Relaxed surfaces of BaTe2 (I4/mcm)

Miller indices refer to the conventional cell with roughly a = 7.2 Å, c = 8.9 Å. A slab's termination, or an adsorbate's site, needn't be the most stable one. Unless it was free, the lattice is the bulk crystal's, which may come from another functional.

A (112) slab (10 Ba and 20 Te atoms), relaxed in r2SCAN:
30
Lattice="6.8297 0 0 0 10.2569 0 0 0 31.1924" pbc="T T F"
Te 4.603 7.693 7.9
Te 5.81 1.163 8.813
Te 5.81 3.965 8.813
Ba 2.434 5.165 8.94
Ba 2.434 10.22 8.94
Te 6.744 7.693 9.687
Te 1.771 2.564 11.268
Ba 6.196 0.011 12.181
Ba 6.196 5.118 12.181
Te 2.773 6.297 12.23
Te 2.773 9.088 12.23
Te 3.855 2.564 13.137
Te 5.6 7.693 14.674
Ba 3.234 0.006 15.596
Te 6.649 1.166 15.596
Te 6.649 3.962 15.596
Ba 3.234 5.122 15.596
Te 0.868 7.693 16.519
Te 2.612 2.564 18.055
Ba 0.272 0.011 19.012
Ba 0.272 5.118 19.012
Te 3.695 6.297 18.962
Te 3.695 9.088 18.962
Te 4.697 2.564 19.924
Te 6.553 7.693 21.506
Ba 4.034 5.165 22.252
Ba 4.034 10.22 22.252
Te 0.658 1.163 22.379
Te 0.658 3.965 22.379
Te 1.865 7.693 23.292

A (112) slab (10 Ba and 20 Te atoms), relaxed in r2SCAN:
30
Lattice="6.8297 0 0 0 10.2569 0 0 0 32.7344" pbc="T T F"
Te 5.924 0.798 7.904
Ba 2.548 9.856 8.21
Te 6.059 8.31 8.303
Te 1.682 2.33 10.219
Ba 6.345 5.099 11.259
Te 2.913 6.232 11.327
Ba 6.129 10.221 11.348
Te 2.675 9.011 11.453
Te 3.776 2.64 12.09
Te 5.634 7.562 13.757
Te 6.57 3.952 14.589
Ba 3.29 0.023 14.677
Te 6.714 1.162 14.703
Ba 3.194 5.102 14.686
Te 0.906 7.752 15.594
Te 2.583 2.505 17.141
Ba 0.295 5.155 18.048
Te 3.605 9.095 18.031
Te 3.749 6.305 18.145
Ba 0.199 10.234 18.057
Te 4.685 2.694 18.978
Te 6.543 7.617 20.644
Te 0.814 1.246 21.282
Ba 4.19 0.036 21.386
Te 0.576 4.025 21.408
Ba 3.974 5.158 21.475
Te 1.807 7.927 22.516
Te 4.26 1.947 24.431
Ba 0.941 0.401 24.524
Te 4.395 9.459 24.831

A (101) slab (12 Ba and 24 Te atoms), relaxed in r2SCAN:
36
Lattice="6.8297 0 0 -0.8722 12.2918 0 0 0 31.2177" pbc="T T F"
Te -0.447 6.863 7.846
Te 5.184 9.374 8.062
Te 4.226 0.351 8.433
Ba 1.81 9.342 8.662
Ba 5.508 3.616 8.814
Te 2.104 4.294 9.103
Te 5.889 0.635 10.655
Te 2.247 6.483 10.847
Ba 5.57 7.674 11.201
Ba 2.577 1.585 11.352
Te 0.814 10.467 11.9
Te 4.87 4.323 12.241
Te 2.907 9.186 13.303
Te 0.117 2.952 13.518
Ba 5.288 11.855 14.208
Ba 2.316 5.739 14.284
Te 5.646 6.839 14.688
Te 2.755 0.571 14.788
Te 5.822 9.078 16.387
Te 2.931 2.809 16.487
Ba 6.261 3.91 16.892
Ba 2.417 10.085 16.967
Te 1.63 6.697 17.658
Te 5.669 0.462 17.872
Te 3.707 5.325 18.935
Te 0.061 11.473 19.276
Ba 5.999 8.063 19.824
Ba 3.006 1.975 19.975
Te 6.329 3.165 20.329
Te 2.688 9.014 20.521
Te -0.357 5.355 22.072
Ba 3.068 6.033 22.361
Ba 6.766 0.307 22.514
Te 4.351 9.298 22.742
Te 3.393 0.274 23.114
Te 2.194 2.785 23.329

A (100) slab (8 Ba and 16 Te atoms), relaxed in r2SCAN:
24
Lattice="7.2527 0 0 0 9.0208 0 0 0 30.3054" pbc="T T F"
Te 3.944 0.904 8.303
Ba 0 2.255 8.348
Te 3.309 3.607 8.303
Te 6.182 4.547 10.551
Te 1.07 8.984 10.551
Ba 3.626 2.255 11.599
Ba 3.626 6.766 11.552
Te 0.987 4.561 12.472
Te 6.265 8.97 12.472
Te 4.603 4.545 14.157
Te 2.65 8.986 14.157
Ba 0 2.255 15.112
Ba 0 6.766 15.193
Te 4.603 0.035 16.149
Te 2.65 4.476 16.149
Te 0.987 0.051 17.833
Te 6.265 4.46 17.833
Ba 3.626 6.766 18.706
Ba 3.626 2.255 18.753
Te 6.182 0.036 19.755
Te 1.07 4.474 19.755
Te 3.944 5.414 22.002
Ba 0 6.766 21.957
Te 3.309 8.117 22.002

A (213) slab (10 Ba and 20 Te atoms), relaxed in r2SCAN with the first 12 atoms held:
30
Lattice="6.8297 0 0 -2.9787 15.7537 0 0 0 26.4222" pbc="T T F"
Ba 6.213 1.82 11.557
Te 2.798 0.68 11.808
Te 3.847 4.523 11.907
Te -1.23 9.863 12.31
Te -0.181 13.706 12.409
Ba 3.234 12.566 12.66
Ba 3.234 7.557 13.762
Te -0.181 6.417 14.013
Te 0.868 10.26 14.112
Te 2.621 15.6 14.515
Te -0.181 3.689 14.614
Ba 3.234 2.549 14.865
Te 1.789 14.091 7.917
Te 6.279 2.7 8.216
Ba 2.742 1.229 8.317
Ba -0.476 11.883 9.448
Te 2.886 10.604 9.59
Te 3.915 14.531 9.651
Te 1.645 3.978 9.981
Te 2.853 7.872 10.224
Ba -0.596 6.574 10.46
Ba 0.234 13.549 15.962
Te 3.615 12.251 16.199
Te 0.972 0.391 16.441
Te 2.552 5.592 16.771
Te 3.582 9.518 16.832
Ba 0.114 8.239 16.975
Ba -0.125 3.14 18.106
Te 3.168 1.669 18.206
Te 4.679 6.032 18.505
